Relaxed structures from a DFT study of C on O's site next to interstitial H in HfO2 (P21/c)

They can include metastable forms and reference structures, such as a clean host or a free molecule. Learned potentials proposed many of the starting structures, and made any amorphous part.

A periodic cell (CHHf48O95, net moment 1 μB), relaxed in HSE06:
145
Lattice="-4.2489 10.3633 -5.2169 4.2489 10.3633 5.2169 11.0918 -5.1816 -5.2374" pbc="T T T"
Hf 7.617 5.301 -8.903
O 6.115 6.493 -7.933
O 6.598 3.791 -7.707
O 6.667 9.011 -7.738
O 8.466 0.839 -7.032
O 3.343 6.031 -7.017
O 8.468 11.211 -7.026
O 8.369 5.905 -6.911
Hf 5.095 10.135 -6.763
Hf 5.062 4.954 -6.734
Hf 7.303 2.353 -6.309
Hf 7.289 7.528 -6.31
Hf 2.187 7.558 -6.31
O 9.049 3.397 -6.061
O 9.043 8.592 -6.101
O 9.039 -1.737 -6.041
O 3.903 3.44 -6.027
O -1.203 8.641 -6.025
O 3.914 8.632 -6.039
O 10.833 -3.956 -5.353
O 10.843 6.436 -5.355
O 10.846 11.607 -5.351
O 5.733 1.245 -5.34
O 10.859 1.246 -5.348
O 0.621 6.444 -5.332
O 5.717 6.427 -5.325
O 0.638 11.647 -5.339
O 5.729 11.609 -5.344
O 6.218 3.917 -5.117
O 1.099 9.123 -5.113
O 6.219 9.098 -5.124
O 8.041 1.721 -4.414
O 2.921 6.92 -4.413
O 8.022 6.939 -4.401
O 2.925 12.107 -4.418
O 8.023 12.081 -4.43
Hf 9.783 -2.393 -4.15
Hf 9.769 2.798 -4.154
Hf 9.763 7.982 -4.161
Hf 9.733 13.135 -4.152
Hf -0.329 13.251 -4.164
Hf 4.651 2.803 -4.137
Hf -0.473 8 -4.133
Hf 4.646 7.99 -4.143
C -2.257 12.224 -4.147
Hf 4.655 13.171 -4.144
Hf 6.878 0.204 -3.704
Hf 12.008 0.221 -3.72
Hf 1.756 5.403 -3.697
Hf 6.874 5.393 -3.712
Hf 11.98 5.397 -3.722
Hf 1.756 10.588 -3.696
Hf 6.861 10.568 -3.708
Hf 11.986 10.567 -3.716
Hf 6.872 15.759 -3.708
O 8.603 4.326 -3.452
O 8.598 9.506 -3.451
O 8.603 -0.878 -3.434
O 3.491 4.338 -3.44
O -1.662 9.519 -3.429
O 3.479 9.508 -3.428
O 3.497 14.696 -3.432
O 8.588 14.673 -3.431
H -2.258 12.698 -3.162
O 5.312 1.331 -2.729
O 10.424 1.329 -2.741
O 0.185 6.521 -2.722
O 5.31 6.525 -2.729
O 10.413 6.516 -2.746
O 0.193 11.722 -2.725
O 5.301 11.698 -2.731
O 10.415 11.672 -2.743
O 5.306 16.886 -2.733
O 5.791 -1.333 -2.506
O 0.685 3.849 -2.492
O 5.795 3.845 -2.526
O 10.9 3.844 -2.521
O 0.658 9.036 -2.51
O 5.784 9.031 -2.508
O 10.9 9.017 -2.521
O 0.719 14.234 -2.505
O 5.789 14.205 -2.504
O 2.496 0.862 -1.762
O 7.621 0.854 -1.815
O 7.607 6.038 -1.808
O 12.715 6.042 -1.826
O 2.498 6.056 -1.804
O 2.498 11.232 -1.808
O 7.609 11.224 -1.816
O 2.515 16.424 -1.805
Hf 4.237 4.994 -1.551
Hf 4.225 -0.21 -1.522
Hf -0.891 4.962 -1.523
Hf 9.338 4.972 -1.545
Hf -0.928 10.148 -1.524
Hf 9.335 10.146 -1.547
Hf 4.218 10.153 -1.531
Hf -0.89 15.336 -1.536
Hf 4.226 15.33 -1.528
Hf 1.358 2.396 -1.076
Hf 6.464 2.378 -1.117
Hf 11.539 2.372 -1.11
Hf 1.32 7.569 -1.093
Hf 6.445 7.565 -1.098
Hf 11.558 7.556 -1.102
Hf 1.326 12.741 -1.087
Hf 6.434 12.732 -1.09
Hf 1.325 17.922 -1.085
O 8.187 3.442 -0.838
O 13.26 3.445 -0.833
O 3.1 3.46 -0.848
O 3.047 8.644 -0.819
O 8.166 8.642 -0.823
O 3.052 13.821 -0.813
O 9.987 6.439 -0.13
O 4.871 6.465 -0.116
O 4.869 11.621 -0.115
O 0.26 3.922 0.114
O 10.472 3.926 0.096
O 5.433 3.987 0.058
O 0.232 9.112 0.103
O 5.358 9.12 0.107
O 10.475 9.105 0.095
O 0.239 14.285 0.103
O 5.355 14.291 0.11
O 0.21 19.43 0.108
O 2.048 6.949 0.812
O 7.189 6.929 0.795
O 12.294 6.904 0.793
O 2.063 12.091 0.802
O 7.171 12.09 0.816
O 2.059 17.272 0.812
Hf 3.788 7.996 1.078
Hf 8.911 7.998 1.075
Hf 3.791 13.166 1.084
Hf 6.033 5.432 1.519
Hf 6.002 10.578 1.531
O 2.713 4.44 1.741
O 2.618 9.512 1.79
O 7.732 9.506 1.805
O 2.622 14.676 1.8
O 4.457 6.54 2.502
O 4.445 11.703 2.498
O 4.923 9.039 2.722
Hf 3.343 10.144 3.688

A periodic cell (CHHf48O95, charge +2, net moment 1 μB), relaxed in HSE06:
145
Lattice="-4.2489 10.3633 -5.2169 4.2489 10.3633 5.2169 11.0918 -5.1816 -5.2374" pbc="T T T"
Hf 7.616 5.181 -8.957
H 8.119 7.932 -8.365
O 6.207 6.477 -7.909
O 6.661 3.847 -7.722
O 6.6 9.077 -7.718
O 8.703 6.332 -7.287
O 8.476 11.244 -7.056
O 8.484 0.886 -7.046
O 3.369 6.062 -7.037
Hf 5.052 10.168 -6.753
Hf 5.051 4.969 -6.731
Hf 7.3 2.365 -6.299
Hf 2.189 7.57 -6.318
Hf 7.233 7.637 -6.275
O 9.064 -1.737 -6.025
O 3.891 3.468 -6.004
O 8.983 3.567 -6.048
O -1.212 8.641 -6.021
O 3.908 8.649 -6.017
O 8.981 8.689 -6.026
O 10.852 1.25 -5.355
O 10.859 6.414 -5.369
O 10.845 11.599 -5.351
O 5.738 1.252 -5.337
O 5.722 6.444 -5.323
O 0.623 6.452 -5.341
O 0.614 11.643 -5.316
O 5.725 11.607 -5.342
O 6.208 3.924 -5.118
O 1.104 9.117 -5.115
O 6.22 9.085 -5.109
O 8.064 1.714 -4.454
O 8.094 6.808 -4.546
O 8.029 12.047 -4.454
O 2.93 6.892 -4.415
O 2.939 12.087 -4.432
Hf 9.762 2.823 -4.153
Hf -0.464 7.973 -4.159
Hf 9.766 7.98 -4.165
Hf 9.703 13.107 -4.165
Hf 9.765 -2.371 -4.129
Hf 4.642 2.797 -4.13
Hf 4.637 7.968 -4.12
Hf -0.311 13.202 -4.079
Hf 4.662 13.171 -4.14
Hf 6.862 0.214 -3.714
Hf 12 0.246 -3.719
Hf 1.761 5.398 -3.708
Hf 6.867 5.386 -3.702
Hf 11.99 5.397 -3.713
Hf 1.802 10.574 -3.711
Hf 6.86 10.563 -3.689
Hf 11.976 10.569 -3.719
Hf 6.879 15.754 -3.714
O 8.572 -0.887 -3.431
O 3.445 4.267 -3.364
O 8.572 4.287 -3.405
O 8.568 9.443 -3.407
O -1.646 9.532 -3.436
O 3.491 9.486 -3.413
O 3.491 14.675 -3.418
O 8.605 14.657 -3.413
C -2.283 12.278 -3.198
O 5.296 1.331 -2.722
O 10.411 1.359 -2.747
O 0.199 6.509 -2.733
O 5.288 6.487 -2.712
O 10.434 6.521 -2.746
O 0.268 11.685 -2.718
O 5.307 11.689 -2.725
O 10.414 11.698 -2.734
O 5.321 16.879 -2.737
O 5.788 -1.327 -2.507
O 5.778 3.844 -2.503
O 0.659 3.851 -2.516
O 10.9 3.863 -2.527
O 0.675 9.012 -2.507
O 5.79 9.012 -2.502
O 10.907 9.032 -2.515
O 0.706 14.211 -2.499
O 5.803 14.204 -2.509
O 7.64 6.092 -1.853
O 7.61 0.887 -1.841
O 2.487 6.003 -1.784
O 12.755 6.066 -1.834
O 2.521 11.216 -1.801
O 7.627 11.244 -1.829
O 2.522 16.416 -1.812
O 2.468 0.872 -1.72
Hf 4.213 -0.204 -1.517
Hf 4.208 4.943 -1.507
Hf -0.913 4.986 -1.529
Hf 9.335 4.974 -1.539
Hf -0.784 10.105 -1.533
Hf 4.232 10.145 -1.517
Hf 9.331 10.134 -1.537
Hf -0.902 15.34 -1.531
Hf 4.242 15.33 -1.538
Hf 1.281 2.442 -1.184
Hf 6.453 2.384 -1.105
Hf 11.525 2.375 -1.121
Hf 1.351 7.536 -1.087
Hf 6.442 7.555 -1.091
Hf 11.564 7.558 -1.105
Hf 1.354 12.73 -1.081
Hf 6.437 12.73 -1.088
Hf 1.335 17.897 -1.1
O 8.161 3.474 -0.81
O 13.245 3.459 -0.829
O 3.06 8.623 -0.817
O 8.15 8.661 -0.788
O 3.055 13.826 -0.814
O 3.019 3.367 -0.696
O -0.048 1.231 -0.072
O 4.876 6.44 -0.113
O 10.011 6.443 -0.126
O 4.875 11.62 -0.112
O 0.287 3.891 0.134
O 10.474 3.92 0.095
O 5.392 3.954 0.094
O 0.254 9.092 0.096
O 5.361 9.112 0.118
O 10.482 9.1 0.096
O 0.231 14.267 0.105
O 5.357 14.297 0.104
O 0.19 19.403 0.085
O 2.064 6.928 0.803
O 7.201 6.904 0.789
O 12.35 6.863 0.771
O 2.07 12.084 0.798
O 7.177 12.073 0.814
O 2.058 17.271 0.803
Hf 3.801 7.983 1.08
Hf 8.909 7.999 1.08
Hf 3.777 13.173 1.059
Hf 6.04 5.422 1.52
Hf 6.006 10.569 1.533
O 2.683 4.389 1.764
O 2.621 9.495 1.805
O 7.721 9.5 1.825
O 2.607 14.68 1.805
O 4.461 6.522 2.498
O 4.432 11.71 2.487
O 4.921 9.031 2.724
Hf 3.345 10.13 3.671

A periodic cell (CHHf48O95, charge +3), relaxed in HSE06:
145
Lattice="-4.2489 10.3633 -5.2169 4.2489 10.3633 5.2169 11.0918 -5.1816 -5.2374" pbc="T T T"
Hf 7.777 5.393 -9.017
O 5.75 6.257 -8.27
O 6.38 3.818 -7.806
O 6.644 8.886 -7.742
O 8.251 6.051 -7.104
O 8.492 0.889 -7.042
O 3.248 5.982 -6.95
O 8.481 11.229 -6.991
Hf 5.08 10.141 -6.755
Hf 5.018 4.985 -6.628
Hf 7.271 2.371 -6.327
Hf 2.166 7.584 -6.269
Hf 7.381 7.648 -6.183
O 3.903 3.422 -6.1
O 8.993 -1.708 -6.007
O 8.951 3.504 -6.038
O -1.186 8.641 -6.039
O 3.912 8.631 -6.033
O 9.073 8.648 -6.011
O 10.907 -3.86 -5.412
O 5.756 6.461 -5.385
O 10.857 11.632 -5.353
O 5.727 1.249 -5.35
O 10.845 1.291 -5.349
O 0.602 6.436 -5.31
O 10.803 6.445 -5.348
O 0.622 11.622 -5.336
O 5.766 11.618 -5.332
O 6.194 3.932 -5.115
O 1.095 9.106 -5.094
O 6.224 9.128 -5.111
H 9.428 15.459 -4.641
O 8.031 1.719 -4.451
O 2.921 6.924 -4.397
O 8.068 6.926 -4.369
O -2.169 12.088 -4.432
O 2.918 12.079 -4.421
O 8.021 12.228 -4.311
Hf 9.85 -2.24 -4.226
Hf 9.751 2.794 -4.153
Hf 9.869 13.022 -4.234
Hf 4.646 2.79 -4.134
Hf -0.463 7.978 -4.13
Hf 4.633 8.005 -4.132
Hf 9.811 8 -4.121
Hf 4.623 13.136 -4.144
Hf -0.445 13.179 -4.145
C 8.968 15.974 -3.815
Hf 6.869 0.212 -3.709
Hf 12.027 0.262 -3.702
Hf 1.759 5.391 -3.699
Hf 6.883 5.384 -3.683
Hf 11.979 5.377 -3.712
Hf 1.735 10.582 -3.687
Hf 6.874 10.592 -3.68
Hf 12.037 10.561 -3.71
Hf 6.642 15.741 -3.607
O 3.495 4.328 -3.454
O 8.621 9.537 -3.452
O 8.593 -0.89 -3.436
O 8.597 4.312 -3.409
O -1.683 9.487 -3.415
O 3.458 9.498 -3.418
O 3.51 14.692 -3.421
O 5.313 1.339 -2.734
O 10.427 1.301 -2.736
O 0.183 6.516 -2.717
O 5.321 6.524 -2.747
O 10.425 6.508 -2.713
O 10.451 11.642 -2.749
O 0.142 11.694 -2.716
O 5.3 11.703 -2.721
O 5.235 16.909 -2.701
O 5.791 -1.328 -2.504
O 0.675 3.846 -2.506
O 5.792 3.848 -2.512
O 10.896 3.829 -2.494
O 0.61 9.043 -2.484
O 5.786 9.042 -2.521
O 10.919 8.998 -2.515
O 0.685 14.201 -2.514
O 5.785 14.208 -2.491
O 2.507 0.867 -1.827
O 7.627 0.859 -1.822
O 7.613 6.029 -1.79
O 2.492 6.051 -1.808
O 12.739 6.061 -1.804
O 2.48 11.233 -1.812
O 7.595 11.194 -1.782
O 2.484 16.39 -1.799
Hf 4.229 -0.202 -1.534
Hf -0.876 5.003 -1.536
Hf 4.225 4.983 -1.542
Hf 9.326 4.955 -1.524
Hf 4.205 10.147 -1.536
Hf 9.326 10.148 -1.539
Hf -0.95 10.162 -1.52
Hf -0.856 15.334 -1.55
Hf 4.175 15.315 -1.483
Hf 11.527 7.561 -1.154
Hf 1.372 2.386 -1.136
Hf 6.44 2.377 -1.1
Hf 11.552 2.396 -1.08
Hf 1.32 7.571 -1.093
Hf 6.44 7.563 -1.106
Hf 1.307 12.725 -1.087
Hf 6.415 12.715 -1.082
Hf 1.367 17.938 -1.125
O 8.178 3.433 -0.818
O 3.067 3.474 -0.812
O 13.277 3.475 -0.78
O 8.186 8.617 -0.837
O 3.032 8.651 -0.803
O 3.025 13.807 -0.799
O 4.875 6.443 -0.129
O 10.043 6.456 -0.074
O 4.857 11.609 -0.12
O 5.373 3.929 0.097
O 10.467 3.94 0.138
O 0.265 3.995 0.098
O 0.197 9.123 0.107
O 5.362 9.104 0.082
O 10.504 9.082 0.101
O 0.262 14.307 0.109
O 5.34 14.277 0.107
O 0.274 19.469 0.066
O 2.07 6.916 0.806
O 7.177 6.92 0.798
O 2.038 12.076 0.809
O 7.169 12.104 0.797
O 2.058 17.276 0.792
O 12.433 6.67 0.881
Hf 3.807 7.986 1.064
Hf 8.878 8.019 1.071
Hf 3.781 13.148 1.08
Hf 6.024 5.391 1.5
Hf 6.01 10.573 1.493
O 2.611 4.309 1.823
O 2.605 9.482 1.811
O 7.742 9.524 1.777
O 2.623 14.661 1.825
O 4.446 6.512 2.487
O 4.449 11.685 2.465
O 4.938 9.026 2.681
Hf 3.383 10.163 3.639

A periodic cell (CHHf48O95, charge -2, net moment 1 μB), relaxed in HSE06:
145
Lattice="-4.2489 10.3633 -5.2169 4.2489 10.3633 5.2169 11.0918 -5.1816 -5.2374" pbc="T T T"
Hf 7.722 5.429 -8.9
O 6.152 6.532 -7.937
O 6.6 3.844 -7.666
O 6.661 9.033 -7.732
O 8.496 0.906 -7.065
O 8.496 11.244 -7.064
O 3.366 6.039 -7.047
O 8.498 6.099 -6.983
Hf 5.086 10.139 -6.757
Hf 5.071 4.96 -6.74
Hf 7.304 2.382 -6.308
Hf 2.184 7.551 -6.325
Hf 7.3 7.566 -6.302
O -1.063 8.385 -6.261
O 3.956 8.603 -6.058
O 9.011 -1.684 -6.037
O 3.898 3.464 -6.009
O 9.017 8.664 -6.015
O 8.977 3.499 -5.923
O 10.817 -3.857 -5.362
O 10.839 1.275 -5.36
O 10.83 11.548 -5.358
O 0.699 11.691 -5.351
O 5.736 1.263 -5.344
O 0.652 6.407 -5.345
O 5.753 6.433 -5.332
O 10.855 6.436 -5.33
O 5.727 11.615 -5.346
O 6.205 3.925 -5.081
O 1.297 9.047 -5.145
O 6.23 9.114 -5.111
H -0.648 10.038 -4.801
O 8.042 12.059 -4.459
O 8.043 1.707 -4.412
O 2.971 6.869 -4.437
O 8.048 6.915 -4.398
O -2.184 12.098 -4.408
O 2.954 12.082 -4.416
Hf 9.769 -2.363 -4.152
Hf 4.648 7.988 -4.15
Hf -0.535 8.14 -4.237
Hf 9.785 13.195 -4.157
Hf 4.643 2.812 -4.12
Hf 9.754 2.809 -4.123
Hf 9.779 7.99 -4.143
Hf -0.455 13.163 -4.143
Hf 4.659 13.16 -4.141
Hf 6.852 0.21 -3.692
Hf 11.994 0.224 -3.724
Hf 1.734 5.427 -3.71
Hf 6.872 5.402 -3.693
Hf 11.993 5.393 -3.701
Hf 1.727 10.567 -3.73
Hf 6.883 10.583 -3.707
Hf 11.995 10.603 -3.744
Hf 6.875 15.76 -3.704
O 3.501 14.679 -3.453
O 8.589 -0.863 -3.426
O 3.465 4.312 -3.407
O 8.58 4.312 -3.388
O 3.482 9.494 -3.431
O 8.594 9.49 -3.415
O 8.564 14.658 -3.408
O -1.841 9.303 -3.171
O 5.316 1.347 -2.724
O 10.426 1.326 -2.736
O 5.31 6.522 -2.729
O 10.422 6.516 -2.728
O 0.193 6.563 -2.745
O 0.164 11.688 -2.729
O 5.315 11.692 -2.728
O 10.434 11.692 -2.742
O 5.296 16.871 -2.738
O 5.798 -1.338 -2.521
O 10.893 3.848 -2.509
O 0.668 3.857 -2.496
O 5.781 3.863 -2.493
O 5.789 9.028 -2.508
O 10.906 9.028 -2.516
O 0.648 9.076 -2.526
O 0.666 14.183 -2.512
O 5.787 14.201 -2.5
O 2.495 0.86 -1.796
O 7.623 0.863 -1.81
O 2.497 6.072 -1.819
O 7.612 6.051 -1.79
O 12.738 6.065 -1.825
O 2.492 11.224 -1.831
O 7.625 11.242 -1.817
O 2.449 16.263 -1.802
Hf -0.892 4.991 -1.542
Hf 4.207 4.973 -1.532
Hf 9.34 4.973 -1.519
Hf -0.925 10.128 -1.499
Hf 4.214 10.15 -1.548
Hf 9.345 10.153 -1.541
Hf -0.886 15.315 -1.529
Hf 4.213 15.325 -1.527
Hf 4.192 -0.233 -1.435
Hf 1.319 2.371 -1.086
Hf 6.46 2.383 -1.105
Hf 11.559 2.365 -1.097
Hf 1.3 7.572 -1.121
Hf 6.44 7.567 -1.092
Hf 11.561 7.563 -1.098
Hf 1.326 12.72 -1.093
Hf 6.438 12.74 -1.086
Hf 1.313 17.909 -1.146
O 3.039 3.466 -0.809
O 8.177 3.46 -0.813
O 13.219 3.496 -0.82
O 8.161 8.646 -0.812
O 3.028 8.656 -0.822
O 3.066 13.774 -0.822
O 9.989 6.448 -0.122
O 4.869 6.45 -0.134
O 4.875 11.611 -0.123
O 5.354 3.943 0.1
O 10.47 3.928 0.103
O 0.24 3.95 0.108
O 0.237 9.101 0.114
O 5.35 9.11 0.082
O 10.466 9.114 0.094
O 0.263 14.258 0.11
O 5.352 14.274 0.117
C 0.356 19.458 0.116
O 2.076 17.258 0.747
O 2.063 6.901 0.77
O 7.165 6.926 0.821
O 12.298 6.91 0.787
O 2.082 12.062 0.796
O 7.174 12.095 0.802
Hf 3.781 7.989 1.058
Hf 8.892 8.01 1.098
Hf 3.791 13.163 1.082
Hf 6.019 5.383 1.512
Hf 6.018 10.57 1.519
O 2.611 4.309 1.793
O 2.599 9.474 1.816
O 7.742 9.534 1.775
O 2.615 14.675 1.791
O 4.429 6.508 2.463
O 4.449 11.7 2.493
O 4.92 9.024 2.651
Hf 3.375 10.133 3.718

A periodic cell (CHHf48O95, charge -1), relaxed in HSE06:
145
Lattice="-4.2489 10.3633 -5.2169 4.2489 10.3633 5.2169 11.0918 -5.1816 -5.2374" pbc="T T T"
Hf 7.706 5.434 -8.868
O 6.147 6.543 -7.922
O 6.634 3.874 -7.661
O 6.655 9.037 -7.731
O 8.491 0.891 -7.055
O 8.487 11.237 -7.051
O 3.352 6.051 -7.026
O 8.482 6.057 -6.973
Hf 5.084 10.152 -6.757
Hf 5.07 4.963 -6.735
Hf 7.3 2.38 -6.32
Hf 2.188 7.557 -6.309
Hf 7.295 7.568 -6.299
O -1.172 8.595 -6.064
O 8.999 -1.683 -6.022
O 3.899 3.464 -6.013
O 9.022 3.46 -6.029
O 3.913 8.641 -6.032
O 9.019 8.643 -6.029
H -3.001 9.639 -5.529
O 10.818 -3.82 -5.363
O 10.846 1.272 -5.353
O 10.848 11.569 -5.361
O 5.734 1.263 -5.344
O 0.641 6.426 -5.339
O 5.734 6.44 -5.327
O 10.855 6.436 -5.339
O 0.619 11.611 -5.334
O 5.732 11.621 -5.344
O 6.208 3.926 -5.09
O 1.103 9.103 -5.108
O 6.222 9.117 -5.122
O 8.043 1.723 -4.425
O 2.938 6.906 -4.417
O 8.031 6.924 -4.399
O -2.183 12.089 -4.41
O 2.929 12.081 -4.421
O 8.064 12.082 -4.446
Hf 9.769 -2.364 -4.154
Hf 9.843 13.236 -4.195
Hf 4.648 2.806 -4.132
Hf 9.764 2.808 -4.146
Hf -0.486 7.987 -4.145
Hf 4.657 7.992 -4.142
Hf 9.769 7.986 -4.142
Hf -0.467 13.163 -4.134
Hf 4.656 13.162 -4.147
Hf 6.871 0.218 -3.705
Hf 11.987 0.226 -3.716
Hf 1.757 5.4 -3.701
Hf 6.87 5.398 -3.698
Hf 11.988 5.394 -3.703
Hf 1.752 10.573 -3.696
Hf 6.896 10.6 -3.718
Hf 11.988 10.581 -3.722
Hf 6.884 15.757 -3.705
O 8.587 -0.856 -3.421
O 3.477 4.315 -3.415
O 8.587 4.316 -3.427
O -1.621 9.504 -3.391
O 3.478 9.497 -3.428
O 8.602 9.503 -3.429
O 3.488 14.666 -3.437
O 8.588 14.679 -3.407
O 5.304 1.334 -2.726
O 10.418 1.334 -2.74
O 0.194 6.519 -2.729
O 5.303 6.517 -2.726
O 10.406 6.517 -2.735
O 0.192 11.695 -2.717
O 5.312 11.696 -2.735
O 10.44 11.717 -2.746
O 5.304 16.878 -2.735
O 5.791 -1.337 -2.506
O 0.673 3.85 -2.497
O 5.781 3.847 -2.494
O 10.888 3.848 -2.515
O 0.687 9.029 -2.494
O 5.792 9.025 -2.523
O 10.9 9.03 -2.511
O 0.672 14.199 -2.501
O 5.79 14.204 -2.505
O 2.491 0.847 -1.8
O 7.609 0.868 -1.812
O 7.608 6.038 -1.804
O 2.5 6.052 -1.811
O 12.712 6.068 -1.823
O 2.506 11.231 -1.815
O 7.618 11.236 -1.817
O 2.508 16.36 -1.832
Hf 4.217 -0.227 -1.533
Hf -0.896 4.972 -1.525
Hf 4.217 4.966 -1.526
Hf 9.334 4.964 -1.534
Hf -0.892 10.143 -1.514
Hf 4.229 10.147 -1.545
Hf 9.34 10.158 -1.544
Hf -0.896 15.313 -1.527
Hf 4.224 15.325 -1.535
Hf 1.32 2.376 -1.084
Hf 6.436 2.372 -1.089
Hf 11.566 2.376 -1.091
Hf 1.325 7.56 -1.092
Hf 6.444 7.562 -1.103
Hf 11.554 7.561 -1.098
Hf 1.33 12.732 -1.083
Hf 6.44 12.738 -1.091
Hf 1.293 17.888 -1.118
O 3.047 3.459 -0.807
O 8.158 3.451 -0.822
O 13.216 3.505 -0.823
O 3.049 8.643 -0.82
O 8.169 8.639 -0.828
O 3.054 13.811 -0.809
O 4.879 6.436 -0.125
O 9.987 6.441 -0.127
O 4.877 11.614 -0.125
O 5.353 3.919 0.108
O 10.457 3.929 0.102
O 0.243 3.957 0.107
O 0.241 9.106 0.115
O 5.366 9.11 0.065
O 10.463 9.117 0.101
O 0.25 14.265 0.115
O 5.356 14.281 0.112
C 0.333 19.512 0.07
O 2.074 6.897 0.789
O 7.18 6.912 0.795
O 12.289 6.917 0.798
O 2.08 12.068 0.797
O 7.181 12.086 0.799
O 2.121 17.188 0.76
Hf 3.795 7.989 1.063
Hf 8.905 7.986 1.071
Hf 3.789 13.166 1.084
Hf 6.018 5.389 1.513
Hf 6.007 10.565 1.506
O 2.607 4.304 1.8
O 2.597 9.471 1.798
O 7.744 9.507 1.779
O 2.604 14.647 1.821
O 4.433 6.499 2.478
O 4.455 11.697 2.484
O 4.942 9.009 2.621
Hf 3.368 10.151 3.684

A periodic cell (CHHf48O95, charge +2, net moment 1 μB), relaxed in HSE06:
145
Lattice="-4.2489 10.3633 -5.2169 4.2489 10.3633 5.2169 11.0918 -5.1816 -5.2374" pbc="T T T"
Hf 7.768 5.395 -9.021
O 5.704 6.265 -8.32
O 6.467 3.834 -7.784
O 6.651 8.891 -7.741
O 8.253 6.063 -7.114
O 8.494 0.899 -7.048
O 8.491 11.232 -7.02
O 3.266 5.934 -6.924
Hf 5.076 10.141 -6.755
Hf 5.025 4.919 -6.658
Hf 7.28 2.37 -6.318
Hf 2.173 7.55 -6.29
Hf 7.374 7.642 -6.184
O 3.918 8.611 -6.053
O 9.017 -1.685 -6.04
O 3.901 3.407 -6.02
O 8.962 3.508 -6.035
O -1.2 8.641 -6.028
O 9.062 8.66 -5.999
O 10.926 -3.853 -5.423
O 10.846 1.3 -5.354
O 5.762 6.444 -5.405
O 10.806 6.445 -5.353
O 5.733 1.239 -5.336
O 0.603 6.434 -5.309
O 0.621 11.612 -5.332
O 5.741 11.603 -5.339
O 10.847 11.634 -5.342
O 6.2 3.915 -5.107
O 1.102 9.095 -5.103
O 6.219 9.115 -5.11
H 9.27 15.629 -4.773
O 8.035 1.727 -4.441
O 2.923 6.912 -4.402
O 8.074 6.911 -4.379
O -2.165 12.091 -4.434
O 2.916 12.073 -4.418
O 8.04 12.103 -4.388
Hf 9.857 -2.207 -4.235
Hf 9.807 13.075 -4.175
Hf 4.644 2.784 -4.115
Hf 9.758 2.799 -4.149
Hf -0.463 7.981 -4.136
Hf 4.634 7.986 -4.141
Hf 9.812 7.999 -4.115
Hf 4.624 13.137 -4.134
Hf -0.447 13.177 -4.14
C 8.878 16.127 -3.902
Hf 6.87 0.212 -3.708
Hf 12.035 0.264 -3.707
Hf 1.761 5.387 -3.7
Hf 6.886 5.377 -3.691
Hf 11.979 5.379 -3.705
Hf 1.738 10.575 -3.691
Hf 6.87 10.573 -3.686
Hf 12.016 10.575 -3.711
Hf 6.762 15.652 -3.58
O 8.626 -0.829 -3.454
O 3.486 4.316 -3.429
O 8.599 4.311 -3.409
O -1.677 9.499 -3.421
O 3.46 9.485 -3.424
O 8.605 9.497 -3.422
O 3.484 14.678 -3.418
O 5.321 6.509 -2.755
O 5.313 1.325 -2.723
O 10.434 1.306 -2.735
O 0.193 6.522 -2.722
O 10.434 6.513 -2.718
O 0.149 11.694 -2.716
O 5.302 11.679 -2.729
O 10.433 11.659 -2.734
O 5.269 16.877 -2.694
O 5.805 -1.344 -2.506
O 0.674 3.845 -2.512
O 5.793 3.841 -2.505
O 10.899 3.834 -2.496
O 0.61 9.045 -2.486
O 5.78 9.019 -2.513
O 10.919 9.013 -2.51
O 0.681 14.201 -2.503
O 5.731 14.17 -2.47
O 2.516 0.857 -1.824
O 7.62 0.854 -1.813
O 7.616 6.027 -1.798
O 2.495 6.054 -1.807
O 12.742 6.062 -1.787
O 2.483 11.227 -1.815
O 7.6 11.196 -1.789
O 2.48 16.397 -1.797
Hf -0.872 5.01 -1.551
Hf 4.234 -0.223 -1.535
Hf 4.227 4.98 -1.537
Hf 9.335 4.952 -1.51
Hf 4.211 10.142 -1.539
Hf 9.324 10.138 -1.528
Hf -0.949 10.166 -1.525
Hf -0.859 15.34 -1.535
Hf 4.187 15.318 -1.496
Hf 1.379 2.383 -1.143
Hf 6.438 2.372 -1.091
Hf 11.548 2.376 -1.078
Hf 1.322 7.574 -1.095
Hf 6.452 7.553 -1.101
Hf 11.533 7.565 -1.137
Hf 1.313 12.725 -1.086
Hf 6.42 12.708 -1.082
Hf 1.346 17.926 -1.106
O 8.167 3.44 -0.809
O 3.073 3.47 -0.811
O 13.257 3.483 -0.761
O 8.189 8.61 -0.82
O 3.033 8.655 -0.799
O 3.028 13.803 -0.799
O 4.877 6.444 -0.127
O 10.048 6.423 -0.099
O 4.863 11.604 -0.126
O 5.369 3.927 0.103
O 10.47 3.891 0.134
O 0.286 4.009 0.082
O 0.207 9.128 0.107
O 5.363 9.098 0.089
O 10.504 9.078 0.106
O 0.261 14.302 0.117
O 5.343 14.276 0.113
O 0.242 19.477 0.083
O 2.076 6.916 0.797
O 7.188 6.901 0.798
O 2.041 12.073 0.813
O 7.171 12.081 0.81
O 2.058 17.28 0.799
O 12.375 6.906 0.885
Hf 3.808 7.988 1.069
Hf 8.912 7.971 1.082
Hf 3.783 13.153 1.079
Hf 6.021 5.39 1.508
Hf 6.022 10.558 1.5
O 2.616 4.308 1.821
O 2.603 9.477 1.822
O 7.748 9.487 1.788
O 2.624 14.679 1.805
O 4.439 6.513 2.49
O 4.455 11.68 2.46
O 4.934 9.02 2.696
Hf 3.381 10.158 3.653
